Relaxed structures from a DFT study of AlI2 adsorbed on Al-terminated RuAl(100) precovered with 20.5 O per nm²

They can include metastable forms and reference structures, such as a clean host or a free molecule. Learned potentials proposed many of the starting structures, and made any amorphous part.

A slab (Al49I2O22Ru36), relaxed in rev-vdW-DF2 with the first 48 atoms held:
109
Lattice="10.7907 0 0 -4.1503 9.9606 0 0 0 27.5" pbc="T T F"
Al 0 0 6
Al 4.15 0.83 6
Al 8.3 1.66 6
Al 1.66 2.49 6
Al 5.81 3.32 6
Al -0.83 4.15 6
Al 3.32 4.98 6
Al 7.471 5.81 6
Al 0.83 6.64 6
Al 4.98 7.471 6
Al -1.66 8.3 6
Al 2.49 9.131 6
Ru 2.075 0.415 7.496
Ru 6.225 1.245 7.496
Ru -0.415 2.075 7.496
Ru 3.735 2.905 7.496
Ru 7.886 3.735 7.496
Ru 1.245 4.565 7.496
Ru 5.395 5.395 7.496
Ru -1.245 6.225 7.496
Ru 2.905 7.056 7.496
Ru 7.055 7.886 7.496
Ru 0.415 8.716 7.496
Ru 4.565 9.546 7.496
Al 0 0 8.993
Al 4.15 0.83 8.993
Al 8.3 1.66 8.993
Al 1.66 2.49 8.993
Al 5.81 3.32 8.993
Al -0.83 4.15 8.993
Al 3.32 4.98 8.993
Al 7.471 5.81 8.993
Al 0.83 6.64 8.993
Al 4.98 7.471 8.993
Al -1.66 8.3 8.993
Al 2.49 9.131 8.993
Ru 2.075 0.415 10.489
Ru 6.225 1.245 10.489
Ru -0.415 2.075 10.489
Ru 3.735 2.905 10.489
Ru 7.886 3.735 10.489
Ru 1.245 4.565 10.489
Ru 5.395 5.395 10.489
Ru -1.245 6.225 10.489
Ru 2.905 7.056 10.489
Ru 7.055 7.886 10.489
Ru 0.415 8.716 10.489
Ru 4.565 9.546 10.489
Al 4.162 0.814 11.912
Al 8.308 1.62 11.939
Al 5.823 3.312 11.898
Al 3.329 5.007 11.917
Al 7.454 5.822 11.907
Al 0.856 6.685 11.915
Al 4.982 7.472 11.939
Al -1.666 8.308 11.906
Al 2.5 9.145 11.94
Al 6.608 9.943 11.942
Al 1.621 2.495 11.956
Al -0.811 4.117 11.968
Ru 2.052 0.331 13.412
Ru 3.777 2.894 13.371
Ru 7.85 3.725 13.385
Ru 1.254 4.633 13.371
Ru 5.389 5.366 13.433
Ru -1.247 6.296 13.375
Ru 2.922 7.083 13.444
Ru 6.243 1.259 13.46
Ru -0.418 2.021 13.478
Ru 7.034 7.857 13.473
Ru 0.433 8.755 13.453
Ru 4.561 9.504 13.493
O 3.013 1.534 14.805
O 8.549 5.114 14.774
O 7.122 2.518 14.945
Al 1.58 2.631 14.876
O 4.566 4.082 14.9
O 2.095 5.82 14.907
O -0.407 7.504 14.911
O 5.431 0.047 14.97
O 9.621 0.756 15.033
O 6.173 6.562 14.954
O 3.71 8.266 14.985
O -2.947 9.119 15.001
Al -0.716 4.227 15.114
Al 3.175 4.737 15.945
Al 8.467 1.792 16.024
Al 0.876 6.695 15.971
Al 4.145 0.866 16.087
Al 5.842 3.324 16.063
Al 7.483 5.821 16.106
Al 4.81 7.214 16.078
Al -1.636 8.312 16.053
Al 2.556 9.225 16.12
Al 6.502 9.688 16.138
O 1.943 3.494 16.428
O -1.116 3.055 16.47
O 0.014 5.243 16.459
O 7.539 0.597 16.819
O 4.815 2.226 16.838
O 4.035 5.892 16.835
O -2.414 7.045 16.847
O 1.699 7.917 16.816
O -0.831 9.568 16.84
O 6.819 4.455 16.853
O 5.663 8.43 16.885
Al 0.357 3.738 17.476
I 0.682 1.006 18.216
I 0.577 4.601 19.793

A slab (Al49I2O22Ru36), relaxed in rev-vdW-DF2 with the first 48 atoms held:
109
Lattice="10.7907 0 0 -4.1503 9.9606 0 0 0 27.5" pbc="T T F"
Al 0 0 6
Al 4.15 0.83 6
Al 8.3 1.66 6
Al 1.66 2.49 6
Al 5.81 3.32 6
Al -0.83 4.15 6
Al 3.32 4.98 6
Al 7.471 5.81 6
Al 0.83 6.64 6
Al 4.98 7.471 6
Al -1.66 8.3 6
Al 2.49 9.131 6
Ru 2.075 0.415 7.496
Ru 6.225 1.245 7.496
Ru -0.415 2.075 7.496
Ru 3.735 2.905 7.496
Ru 7.886 3.735 7.496
Ru 1.245 4.565 7.496
Ru 5.395 5.395 7.496
Ru -1.245 6.225 7.496
Ru 2.905 7.056 7.496
Ru 7.055 7.886 7.496
Ru 0.415 8.716 7.496
Ru 4.565 9.546 7.496
Al 0 0 8.993
Al 4.15 0.83 8.993
Al 8.3 1.66 8.993
Al 1.66 2.49 8.993
Al 5.81 3.32 8.993
Al -0.83 4.15 8.993
Al 3.32 4.98 8.993
Al 7.471 5.81 8.993
Al 0.83 6.64 8.993
Al 4.98 7.471 8.993
Al -1.66 8.3 8.993
Al 2.49 9.131 8.993
Ru 2.075 0.415 10.489
Ru 6.225 1.245 10.489
Ru -0.415 2.075 10.489
Ru 3.735 2.905 10.489
Ru 7.886 3.735 10.489
Ru 1.245 4.565 10.489
Ru 5.395 5.395 10.489
Ru -1.245 6.225 10.489
Ru 2.905 7.056 10.489
Ru 7.055 7.886 10.489
Ru 0.415 8.716 10.489
Ru 4.565 9.546 10.489
Al 4.168 0.819 11.907
Al 8.296 1.623 11.942
Al 5.819 3.317 11.906
Al 3.351 5.021 11.915
Al 7.451 5.815 11.912
Al 0.851 6.659 11.917
Al 4.99 7.485 11.94
Al -1.672 8.308 11.898
Al 2.491 9.133 11.939
Al 6.6 9.952 11.939
Al 1.622 2.496 11.968
Al -0.811 4.116 11.956
Ru 2.079 0.378 13.384
Ru 3.802 2.931 13.374
Ru 7.817 3.682 13.413
Ru 1.303 4.6 13.371
Ru -1.271 6.26 13.372
Ru 2.925 7.082 13.444
Ru 0.39 8.698 13.433
Ru 6.207 1.214 13.473
Ru -0.465 2.051 13.477
Ru 5.425 5.428 13.452
Ru 7.061 7.907 13.459
Ru 4.529 9.525 13.493
O 3.093 1.557 14.773
O 8.558 5.031 14.805
Al -0.669 4.13 14.879
O 4.593 4.171 14.91
O 2.076 5.832 14.907
O -0.478 7.444 14.901
O -2.906 9.202 14.945
O 9.448 0.871 15.033
O 7.06 2.447 15.001
O 6.254 6.692 14.97
O 3.713 8.264 14.986
O 1.193 9.882 14.954
Al 1.688 2.624 15.114
Al 0.662 6.411 15.946
Al 0.059 0.204 16.024
Al 3.354 5.043 15.971
Al 4.154 0.845 16.106
Al 8.102 1.427 16.138
Al 5.811 3.347 16.053
Al 7.504 5.819 16.087
Al 5.042 7.568 16.12
Al -1.669 8.331 16.063
Al 2.318 8.875 16.079
O -0.011 4.797 16.43
O 0.76 1.804 16.47
O 2.345 3.69 16.459
O 4.939 2.142 16.847
O 6.662 4.571 16.84
O 4.165 6.272 16.816
O -2.29 6.962 16.838
O 1.396 7.651 16.836
O 5.952 8.849 16.819
O 7.262 0.17 16.885
O -1.002 9.668 16.853
Al 0.825 3.426 17.477
I 8.968 2.677 18.216
I 1.541 3.951 19.794

A slab (Al48O22Ru36), relaxed in rev-vdW-DF2 with the first 48 atoms held:
106
Lattice="10.7907 0 0 -4.1503 9.9606 0 0 0 27.5" pbc="T T F"
Al 0 0 6
Al 4.15 0.83 6
Al 8.3 1.66 6
Al 1.66 2.49 6
Al 5.81 3.32 6
Al -0.83 4.15 6
Al 3.32 4.98 6
Al 7.471 5.81 6
Al 0.83 6.64 6
Al 4.98 7.471 6
Al -1.66 8.3 6
Al 2.49 9.131 6
Ru 2.075 0.415 7.496
Ru 6.225 1.245 7.496
Ru -0.415 2.075 7.496
Ru 3.735 2.905 7.496
Ru 7.886 3.735 7.496
Ru 1.245 4.565 7.496
Ru 5.395 5.395 7.496
Ru -1.245 6.225 7.496
Ru 2.905 7.056 7.496
Ru 7.055 7.886 7.496
Ru 0.415 8.716 7.496
Ru 4.565 9.546 7.496
Al 0 0 8.993
Al 4.15 0.83 8.993
Al 8.3 1.66 8.993
Al 1.66 2.49 8.993
Al 5.81 3.32 8.993
Al -0.83 4.15 8.993
Al 3.32 4.98 8.993
Al 7.471 5.81 8.993
Al 0.83 6.64 8.993
Al 4.98 7.471 8.993
Al -1.66 8.3 8.993
Al 2.49 9.131 8.993
Ru 2.075 0.415 10.489
Ru 6.225 1.245 10.489
Ru -0.415 2.075 10.489
Ru 3.735 2.905 10.489
Ru 7.886 3.735 10.489
Ru 1.245 4.565 10.489
Ru 5.395 5.395 10.489
Ru -1.245 6.225 10.489
Ru 2.905 7.056 10.489
Ru 7.055 7.886 10.489
Ru 0.415 8.716 10.489
Ru 4.565 9.546 10.489
Al 4.178 0.812 11.912
Al 8.275 1.635 11.918
Al 1.635 2.509 11.923
Al 5.849 3.322 11.922
Al -0.811 4.138 11.941
Al 3.321 5.023 11.929
Al 7.475 5.798 11.918
Al 0.841 6.709 11.915
Al 4.967 7.461 11.947
Al -1.646 8.266 11.928
Al 2.467 9.139 11.94
Al 6.597 9.932 11.947
Ru 1.25 4.667 13.331
Ru 2.073 0.355 13.365
Ru -0.434 2.046 13.382
Ru 3.77 2.91 13.36
Ru 7.929 3.758 13.448
Ru 5.382 5.374 13.443
Ru 6.239 1.274 13.484
Ru -1.226 6.215 13.475
Ru 2.892 7.105 13.469
Ru 7.037 7.821 13.451
Ru 0.413 8.753 13.496
Ru 4.503 9.506 13.461
O 2.971 1.571 14.786
Al 1.516 2.651 14.765
O 8.678 5.032 14.788
O 9.524 0.926 14.947
O 4.513 4.114 14.904
O -2.869 9.117 14.922
O 5.374 0.091 14.998
O 7.117 2.551 14.963
O 1.963 5.861 14.951
O 6.18 6.538 14.976
O -0.428 7.513 15.001
O 3.69 8.279 15.018
Al 6.269 9.461 15.479
Al 3.097 4.781 15.916
Al 4.069 0.894 16.108
Al 8.452 1.871 16.128
Al 5.799 3.339 16.058
Al 7.563 5.742 16.057
Al 0.86 6.794 16.137
Al 4.825 7.225 16.128
Al -1.689 8.329 16.13
Al 2.55 9.302 16.109
O 1.798 3.514 16.343
O 7.503 0.653 16.841
O 4.733 2.275 16.834
O 6.818 4.436 16.846
O 3.977 5.917 16.833
O -2.507 7.046 16.846
O 5.686 8.568 16.785
O -1.071 2.791 16.86
Al 0.132 3.959 16.911
O 1.677 8.075 16.882
O -1.032 9.693 16.884
O 0.137 5.608 17.134
